Relaxed structures: Pm-3m LiTl(100) on Fm-3m TaN(100)

4 cells of LiTl(100) on 5 of TaN(100), with [001] along [01-3]; the film is strained by +1.2% and +1.2% in the plane and −1.0% along its normal. The learned potential PET-MAD placed the film on the substrate, for up to three pairs of terminations. DFT then relaxed up to 6 Å on each side of the interface, with the rest of the substrate held and the rest of the film rigid, and the same atoms of each slab alone.

The interface (16 Li, 30 N, 30 Ta and 16 Tl atoms), relaxed in r2SCAN+rVV10:
92
Lattice="3.1032 6.2063 0 -6.2063 3.1032 0 0 0 38.4" pbc="T T F"
N -3.381 3.003 6.619
N -0.277 3.003 6.619
N -3.381 6.106 6.619
N -0.277 6.106 6.619
N 2.826 6.106 6.619
Ta -1.831 1.448 6.98
Ta -4.934 4.551 6.98
Ta -1.831 4.551 6.98
Ta 1.272 4.551 6.98
Ta -1.831 7.654 6.98
Ta -3.341 3.025 8.905
Ta -0.238 3.025 8.905
Ta -3.341 6.128 8.905
Ta -0.238 6.128 8.905
Ta 2.865 6.128 8.905
N -1.789 1.476 9.157
N -4.892 4.58 9.157
N -1.789 4.58 9.157
N 1.314 4.58 9.157
N -1.789 7.683 9.157
N -3.404 3.011 11.16
N -0.301 3.011 11.16
N -3.404 6.114 11.16
N -0.301 6.114 11.16
N 2.802 6.114 11.16
Ta -1.844 1.462 11.371
Ta -4.947 4.565 11.371
Ta -1.844 4.565 11.371
Ta 1.259 4.565 11.371
Ta -1.844 7.668 11.371
Ta 0.019 0.102 13.347
Ta -3.082 3.201 13.35
Ta -3.084 6.298 13.35
Ta 0.021 6.299 13.348
Ta 0.021 3.201 13.352
N -1.556 1.638 13.701
N -4.657 4.741 13.709
N -1.553 4.741 13.709
N 1.55 4.74 13.707
N -1.551 7.849 13.667
N -0.048 0.061 15.612
N -3.16 3.121 15.626
N -0.09 6.246 15.621
N -3.187 6.266 15.612
N -0.065 3.149 15.66
Ta -1.608 1.578 15.913
Ta -4.719 4.707 15.917
Ta -1.633 4.677 15.914
Ta 1.465 4.712 15.914
Ta -1.64 7.79 15.857
Ta -3.221 3.226 17.845
Ta -3.094 6.182 17.844
Ta 3.005 6.162 17.841
Ta 0.014 6.313 17.84
Ta -0.041 3.138 17.906
N -1.587 7.797 18.128
N -1.616 1.635 18.229
N -1.554 4.715 18.241
N -4.747 4.68 18.26
N 1.522 4.66 18.254
Li -1.976 2.06 20.152
Li 1.871 4.199 20.174
Li -5.207 4.309 20.176
Li -1.128 5.066 20.164
Tl -1.618 7.782 21.524
Tl -0.069 3.134 21.8
Tl -3.16 4.665 21.766
Tl 1.461 6.233 21.769
Li -2.421 2.335 23.306
Li -5.49 3.873 23.293
Li -0.863 5.481 23.311
Li -3.919 7.016 23.297
Tl -0.068 3.127 24.856
Tl -3.171 4.678 24.856
Tl 1.484 6.23 24.856
Tl -1.619 7.781 24.856
Li -2.395 2.351 26.554
Li -5.498 3.902 26.554
Li -0.843 5.454 26.554
Li -3.947 7.006 26.554
Tl -0.072 3.121 28.244
Tl -3.175 4.673 28.244
Tl 1.479 6.224 28.244
Tl -1.624 7.776 28.244
Li -2.396 2.345 29.789
Li -5.499 3.896 29.789
Li -0.844 5.448 29.789
Li -3.947 6.999 29.789
Tl -0.071 3.11 31.637
Tl -3.174 4.662 31.637
Tl 1.48 6.213 31.637
Tl -1.623 7.765 31.637

The strained slab of Pm-3m LiTl(100) alone (16 Li and 16 Tl atoms), relaxed in r2SCAN+rVV10:
32
Lattice="3.1032 6.2063 0 -6.2063 3.1032 0 0 0 25.6" pbc="T T F"
Li -2.554 2.229 7.294
Li -5.658 3.781 7.294
Li -1.003 5.332 7.294
Li -4.106 6.884 7.294
Tl -0.227 3.005 8.684
Tl -3.33 4.557 8.684
Tl 1.325 6.108 8.684
Tl -1.778 7.66 8.684
Li -2.552 2.23 10.256
Li -5.655 3.782 10.256
Li -1 5.333 10.256
Li -4.104 6.885 10.256
Tl -0.223 3.007 11.791
Tl -3.326 4.558 11.791
Tl 1.329 6.11 11.791
Tl -1.774 7.661 11.791
Li -2.55 2.231 13.49
Li -5.653 3.782 13.49
Li -0.999 5.334 13.49
Li -4.102 6.885 13.49
Tl -0.227 3.001 15.179
Tl -3.331 4.553 15.179
Tl 1.324 6.104 15.179
Tl -1.779 7.656 15.179
Li -2.551 2.224 16.725
Li -5.654 3.776 16.725
Li -0.999 5.328 16.725
Li -4.102 6.879 16.725
Tl -0.226 2.99 18.573
Tl -3.33 4.542 18.573
Tl 1.325 6.093 18.573
Tl -1.778 7.645 18.573

The interface (16 Li, 30 N, 30 Ta and 16 Tl atoms), relaxed in r2SCAN+rVV10:
92
Lattice="3.1032 6.2063 0 -6.2063 3.1032 0 0 0 40.32" pbc="T T F"
N -3.381 3.003 7.336
N -0.277 3.003 7.336
N -3.381 6.106 7.336
N -0.277 6.106 7.336
N 2.826 6.106 7.336
Ta -1.831 1.448 7.697
Ta -4.934 4.551 7.697
Ta -1.831 4.551 7.697
Ta 1.272 4.551 7.697
Ta -1.831 7.654 7.697
Ta -3.341 3.025 9.622
Ta -0.238 3.025 9.622
Ta -3.341 6.128 9.622
Ta -0.238 6.128 9.622
Ta 2.865 6.128 9.622
N -1.789 1.476 9.873
N -4.892 4.58 9.873
N -1.789 4.58 9.873
N 1.314 4.58 9.873
N -1.789 7.683 9.873
N -3.404 3.011 11.877
N -0.301 3.011 11.877
N -3.404 6.114 11.877
N -0.301 6.114 11.877
N 2.802 6.114 11.877
Ta -1.844 1.462 12.088
Ta -4.947 4.565 12.088
Ta -1.844 4.565 12.088
Ta 1.259 4.565 12.088
Ta -1.844 7.668 12.088
Ta -0.001 0.13 14.078
Ta -3.097 3.228 14.077
Ta -0.004 3.234 14.068
Ta -3.098 6.34 14.069
Ta -0.003 6.339 14.076
N -1.569 1.668 14.409
N -4.669 4.781 14.394
N -1.572 4.778 14.41
N 1.533 4.773 14.392
N -1.569 7.88 14.416
N -0.091 0.055 16.339
N -3.212 3.184 16.338
N -0.109 3.161 16.315
N -3.179 6.267 16.34
N -0.078 6.254 16.34
Ta -1.655 1.609 16.622
Ta -4.783 4.726 16.598
Ta -1.654 4.69 16.614
Ta 1.449 4.678 16.599
Ta -1.636 7.812 16.63
Ta -0.065 0.048 18.647
Ta -3.158 3.111 18.616
Ta -0.071 3.191 18.608
Ta -3.15 6.265 18.587
Ta -0.099 6.318 18.624
N -4.697 4.705 18.837
N 1.47 4.736 18.844
N -1.586 1.609 18.891
N -1.615 4.73 18.902
N -1.653 7.829 18.929
Tl 1.082 2.876 21.462
Tl -2.12 4.175 21.507
Tl -0.249 7.341 21.517
Tl 2.81 5.961 21.572
Li -2.723 6.589 23.087
Li 0.314 5.095 23.216
Li -1.115 2.032 23.333
Li -4.259 3.514 23.266
Tl 1.222 2.774 24.709
Tl 2.692 5.817 24.673
Tl -0.385 7.425 24.717
Tl -1.945 4.342 24.78
Li -1.161 1.987 26.307
Li -4.264 3.539 26.307
Li 0.391 5.091 26.307
Li -2.712 6.642 26.307
Tl 1.166 2.763 28.005
Tl -1.937 4.315 28.005
Tl 2.718 5.866 28.005
Tl -0.385 7.418 28.005
Li -1.163 1.991 29.638
Li -4.266 3.543 29.638
Li 0.389 5.094 29.638
Li -2.714 6.646 29.638
Tl 1.157 2.764 31.338
Tl -1.946 4.316 31.338
Tl 2.708 5.867 31.338
Tl -0.395 7.419 31.338
Li -1.174 1.988 32.773
Li -4.277 3.539 32.773
Li 0.378 5.091 32.773
Li -2.725 6.642 32.773

The strained slab of Pm-3m LiTl(100) alone (16 Li and 16 Tl atoms), relaxed in r2SCAN+rVV10:
32
Lattice="3.1032 6.2063 0 -6.2063 3.1032 0 0 0 25.6" pbc="T T F"
Tl -1.755 4.577 7.25
Tl 2.893 6.125 7.248
Tl 1.356 3.019 7.255
Tl -0.216 7.684 7.256
Li -0.98 2.25 9.092
Li -4.086 3.802 9.098
Li 0.569 5.353 9.094
Li -2.531 6.905 9.1
Tl 1.346 3.028 10.611
Tl -1.757 4.578 10.609
Tl 2.897 6.13 10.609
Tl -0.203 7.682 10.611
Li -0.98 2.252 12.116
Li -4.083 3.804 12.116
Li 0.571 5.355 12.116
Li -2.532 6.907 12.116
Tl 1.347 3.028 13.814
Tl -1.756 4.579 13.814
Tl 2.899 6.131 13.814
Tl -0.204 7.683 13.814
Li -0.982 2.256 15.447
Li -4.085 3.807 15.447
Li 0.569 5.359 15.447
Li -2.534 6.911 15.447
Tl 1.337 3.029 17.147
Tl -1.766 4.58 17.147
Tl 2.889 6.132 17.147
Tl -0.214 7.684 17.147
Li -0.993 2.252 18.582
Li -4.096 3.804 18.582
Li 0.558 5.355 18.582
Li -2.545 6.907 18.582
